Relaxed point defects in Cd5TeSe4 (P3m1)

Each is one defect in a periodic cell, named by the atoms that it adds and removes. Nearby atoms may have rearranged, and its site needn't be the most stable one. Unless it was free, the lattice is the bulk crystal's, which may come from another functional.

One interstitial S atom (Cd40SSe32Te8), relaxed in r2SCAN+rVV10 with the lattice free:
81
Lattice="4.3988 7.5542 0.0584 4.3435 -7.5224 -0.0006 -0.2364 -0.1388 -36.1267" pbc="T T T"
Cd 2.056 -3.798 -36.042
Cd 4.264 -0.002 -36.001
Cd 2.104 3.739 -36
Se 4.247 -5.04 -35.209
Se 2.075 -1.279 -35.209
Se 6.471 -1.249 -35.202
Se 4.278 2.5 -35.129
Cd 4.219 -5.057 -32.558
Cd 2.047 -1.295 -32.558
Cd 6.432 -1.272 -32.55
Cd 4.247 2.482 -32.483
Se 2.032 -3.812 -31.718
Se -0.143 -0.052 -31.726
Se 4.231 -0.05 -31.699
Se 2.047 3.734 -31.699
Cd 2.023 -3.817 -29.068
Cd -0.15 -0.056 -29.076
Cd 4.224 -0.044 -29.049
Cd 2.048 3.724 -29.048
Se 4.207 -5.065 -28.229
Se 2.034 -1.301 -28.229
Se 6.407 -1.286 -28.199
Se 4.231 2.472 -28.201
Cd 4.178 -5.082 -25.58
Cd 2.005 -1.319 -25.58
Cd 6.375 -1.305 -25.55
Cd 4.202 2.455 -25.548
Se 6.352 -3.824 -24.721
Se 4.182 -0.066 -24.721
Se 8.552 -0.049 -24.694
Se 6.382 3.714 -24.7
Cd 6.341 -3.822 -22.07
Cd 4.178 -0.077 -22.069
Cd 8.545 -0.053 -22.046
Cd 6.386 3.716 -22.05
Se 4.192 2.449 -21.261
Se 4.16 -5.095 -21.249
Se 1.985 -1.329 -21.249
Se 6.362 -1.313 -21.208
Cd 4.129 -5.127 -18.597
Cd 1.943 -1.341 -18.597
Cd 6.342 -1.326 -18.551
Cd 4.168 2.435 -18.623
Se 6.319 -3.866 -17.776
Se 4.131 -0.075 -17.776
Se 8.508 -0.075 -17.665
Se 6.332 3.683 -17.73
Cd 6.336 -3.899 -15.135
Cd 4.111 -0.043 -15.136
Cd 6.328 3.681 -15.086
Cd 8.51 -0.074 -14.986
Se 6.269 -1.368 -14.357
Se 4.126 -5.083 -14.287
Se 1.981 -1.366 -14.288
Se 4.162 2.431 -14.154
Cd 6.136 -1.444 -11.739
Cd 4.077 -5.135 -11.623
Cd 1.915 -1.382 -11.625
S 8.431 -0.123 -11.455
Cd 4.113 2.404 -11.493
Te 6.231 -3.893 -10.36
Te 4.065 -0.136 -10.359
Te 6.32 3.676 -10.325
Te 7.783 -0.498 -9.072
Cd 2.231 -3.693 -7.555
Cd 4.648 0.053 -7.516
Cd 2.345 4.048 -7.518
Cd 0.51 0.33 -7.003
Se 4.442 2.596 -6.673
Se 4.495 -4.678 -6.492
Se 2.506 -1.24 -6.49
Se 6.711 -1.107 -6.298
Cd 4.458 2.605 -4.042
Cd 4.461 -4.763 -3.858
Cd 2.42 -1.229 -3.856
Cd 6.734 -1.097 -3.65
Te 0.242 0.172 -2.814
Te 2.177 -3.726 -2.739
Te 4.495 0.167 -2.695
Te 2.364 3.855 -2.693
Cd 0.152 0.121 0.005
